Relaxed surfaces of TiNb5C4 (C2/m)

Miller indices refer to the conventional cell with roughly a = 13.7 Å, b = 3.1 Å, c = 6.3 Å, beta = 104.0°. A slab's termination, or an adsorbate's site, needn't be the most stable one. Unless it was free, the lattice is the bulk crystal's, which may come from another functional.

A (100) slab (8 C, 10 Nb and 2 Ti atoms), relaxed in r2SCAN:
20
Lattice="3.1171 0 0 0 6.2304 0 0 0 25.7809" pbc="T T F"
C 1.559 4.595 7.315
Nb 0 3.108 7.483
Nb 0 6.079 7.505
C 0 3.054 9.548
Nb 1.559 1.472 9.622
Ti 1.559 4.579 9.626
C 0 6.111 9.593
Nb 0 3.078 11.765
C 1.559 4.58 11.782
Nb 0 6.08 11.768
Nb 1.559 1.454 14.013
C 0 2.954 13.998
Nb 1.559 4.456 14.016
C 1.559 1.423 16.188
Ti 0 2.955 16.155
C 1.559 4.48 16.232
Nb 0 6.062 16.159
Nb 1.559 1.455 18.276
Nb 1.559 4.426 18.298
C 0 2.939 18.466

A (11-2) slab (20 C, 25 Nb and 5 Ti atoms), relaxed in r2SCAN:
50
Lattice="6.9972 0 0 2.8509 8.34 0 0 0 23.7005" pbc="T T F"
C 4.916 0.738 7.344
C 7.678 2.144 7.34
C 2.168 6.262 7.329
C 4.936 7.675 7.351
Ti 6.988 0.007 7.529
Nb 2.729 1.319 7.542
Nb 5.665 2.694 7.521
Nb 8.435 4.236 7.595
Nb 4.224 5.722 7.595
Nb 7.108 7.041 7.56
C 0.019 0.024 9.633
Nb 4.904 0.71 9.612
C 5.621 2.788 9.629
Nb 4.918 7.676 9.621
C 2.758 1.4 9.65
Ti 7.684 2.083 9.692
Nb 3.464 3.44 9.702
C 8.372 4.185 9.662
Nb 6.308 4.833 9.684
Nb 9.134 6.294 9.689
Nb 2.772 1.423 11.792
C 7.714 2.104 11.833
Nb 5.615 2.83 11.78
C 6.31 4.896 11.836
Nb 6.96 0.015 11.85
C 3.464 3.475 11.865
Ti 8.386 4.185 11.85
Nb 4.159 5.541 11.921
C 9.058 6.267 11.868
Nb 7.002 6.947 11.908
Nb 7.637 2.076 14.012
Nb 3.466 3.538 14.016
C 8.4 4.186 14.038
Nb 6.31 4.931 13.998
Ti 9.087 6.288 14.009
C 6.904 0.007 14.068
Nb 4.857 0.695 14.08
C 4.154 5.583 14.071
C 7.016 6.971 14.05
Nb 4.871 7.661 14.088
Nb 2.666 1.329 16.14
Nb 5.551 2.649 16.106
Nb 8.336 4.134 16.105
Ti 6.933 0.024 16.171
Nb 4.109 5.677 16.179
Nb 7.046 7.051 16.159
C 4.838 0.696 16.35
C 7.606 2.109 16.371
C 9.094 6.226 16.361
C 4.858 7.633 16.356

A (001) slab (24 C, 30 Nb and 6 Ti atoms), relaxed in r2SCAN:
60
Lattice="6.2342 0 0 1.5585 6.8214 0 0 0 32.9215" pbc="T T F"
Nb 6.227 0.736 7.595
Nb 1.51 3.173 8.474
Nb 4.717 3.189 8.493
C 1.538 1.124 8.872
C 4.694 1.127 8.869
Nb 3.095 5.856 9.491
Nb 6.247 5.852 9.501
C 3.106 3.605 9.832
C 6.238 3.614 9.875
Ti 3.112 1.465 10.365
Ti 6.232 1.496 10.506
C 1.561 6.162 10.941
C 4.669 6.176 10.932
Nb 1.565 3.944 11.345
Nb 4.66 3.945 11.34
C 1.557 1.812 11.922
C 4.671 1.813 11.923
Nb 3.124 6.538 12.382
Nb 6.224 6.54 12.381
Nb 3.117 2.251 13.425
Nb 6.233 2.256 13.461
Nb 1.557 4.768 14.5
Nb 4.677 4.772 14.501
C 1.56 2.668 14.953
C 4.673 2.667 14.953
Nb 1.559 0.523 15.52
Nb 4.675 0.522 15.516
C 3.117 5.129 15.944
C 6.235 5.128 15.947
Ti 3.119 2.999 16.456
Ti 6.232 3.001 16.466
C 3.116 0.872 16.974
C 6.234 0.871 16.978
Nb 1.558 5.477 17.401
Nb 4.677 5.478 17.406
C 1.557 3.332 17.969
C 4.678 3.333 17.969
Nb 1.56 1.232 18.422
Nb 4.674 1.228 18.42
Nb 3.119 3.744 19.461
Nb 6.235 3.749 19.496
Nb 1.551 6.284 20.54
Nb 4.686 6.281 20.541
C 1.56 4.188 21
C 4.68 4.187 20.999
Nb 1.552 2.056 21.577
Nb 4.691 2.055 21.582
C 6.241 6.645 21.989
C 3.115 6.659 21.981
Ti 3.12 4.504 22.416
Ti 6.239 4.535 22.557
C 3.113 2.386 23.046
C 6.245 2.395 23.09
Nb 3.104 0.148 23.421
Nb 6.256 0.144 23.431
C 1.579 4.876 24.05
C 4.658 4.873 24.052
Nb 1.607 2.827 24.447
Nb 4.635 2.811 24.428
Nb 3.125 5.264 25.327

A (11-1) slab (32 C, 40 Nb and 8 Ti atoms), relaxed in r2SCAN:
80
Lattice="6.9972 0 0 -2.684 13.2489 0 0 0 25.8758" pbc="T T F"
Nb 3.652 10.739 7.624
C 2.232 6.053 8.047
Nb 4.155 5.356 8.084
C 4.338 12.536 8.062
Nb -0.583 11.881 8.239
C 2.785 0.573 8.527
Nb 0.196 6.563 8.476
C 4.967 7.178 8.476
Nb 2.237 13.185 8.541
Ti 0.7 1.164 8.912
C 5.61 1.904 8.945
Ti 2.864 7.829 8.89
C 0.783 8.514 8.926
Nb -1.352 9.027 9.243
Nb 3.422 2.4 9.316
C 1.367 3.138 9.438
C 3.547 9.813 9.441
Nb -0.625 3.69 9.708
Nb 1.472 10.365 9.699
Nb 2.146 5.121 10.069
Nb 4.312 11.794 10.258
Nb 4.927 6.493 10.652
Nb 0.077 13.117 10.698
C 2.874 7.137 10.835
C 0.7 0.515 10.895
Nb 5.586 1.158 11.105
Nb 0.772 7.79 11.084
C -1.376 8.435 11.321
C 3.451 1.822 11.358
Ti 1.384 2.454 11.596
Ti 3.553 9.106 11.553
C 6.314 3.135 11.771
C 1.47 9.769 11.764
Nb -0.679 10.343 12.049
Nb 4.157 3.734 12.052
C 2.068 4.437 12.228
C 4.218 11.05 12.271
Nb 0.026 5.05 12.468
Nb 2.164 11.678 12.508
Nb 2.816 6.418 12.897
Nb -2.028 13.034 12.979
Nb 3.446 1.154 13.408
Nb -1.376 7.775 13.368
C 1.403 1.767 13.648
C 3.566 8.402 13.605
Nb 6.311 2.47 13.824
Nb 1.467 9.109 13.827
C 4.154 3.068 14.105
C -0.682 9.684 14.112
Ti 2.088 3.75 14.28
Ti 4.231 10.347 14.322
C 0.021 4.381 14.518
C 2.163 11.017 14.555
Nb 4.882 5.046 14.77
Nb 0.015 11.662 14.792
C 2.771 5.688 14.98
C -2.086 12.315 15.041
Nb 0.71 6.335 15.178
Nb 2.857 12.96 15.224
Nb 3.473 7.658 15.618
Nb 1.326 1.083 15.807
Nb 4.097 2.514 16.168
Nb -0.684 9.088 16.177
C 2.104 3.066 16.438
C 4.238 9.64 16.435
Nb 0.049 3.803 16.56
Nb 2.14 10.425 16.633
C 4.858 4.299 16.931
Ti 2.771 5.039 16.964
C 0.005 10.938 16.95
Ti -2.077 11.623 16.986
C 0.687 5.63 17.349
Nb 5.548 6.267 17.335
C 2.818 12.274 17.4
Nb 0.592 12.889 17.399
Nb 1.37 7.572 17.637
C 1.24 0.15 17.829
Nb 6.314 0.847 17.792
C 3.447 6.917 17.814
Nb 4.133 8.714 18.251
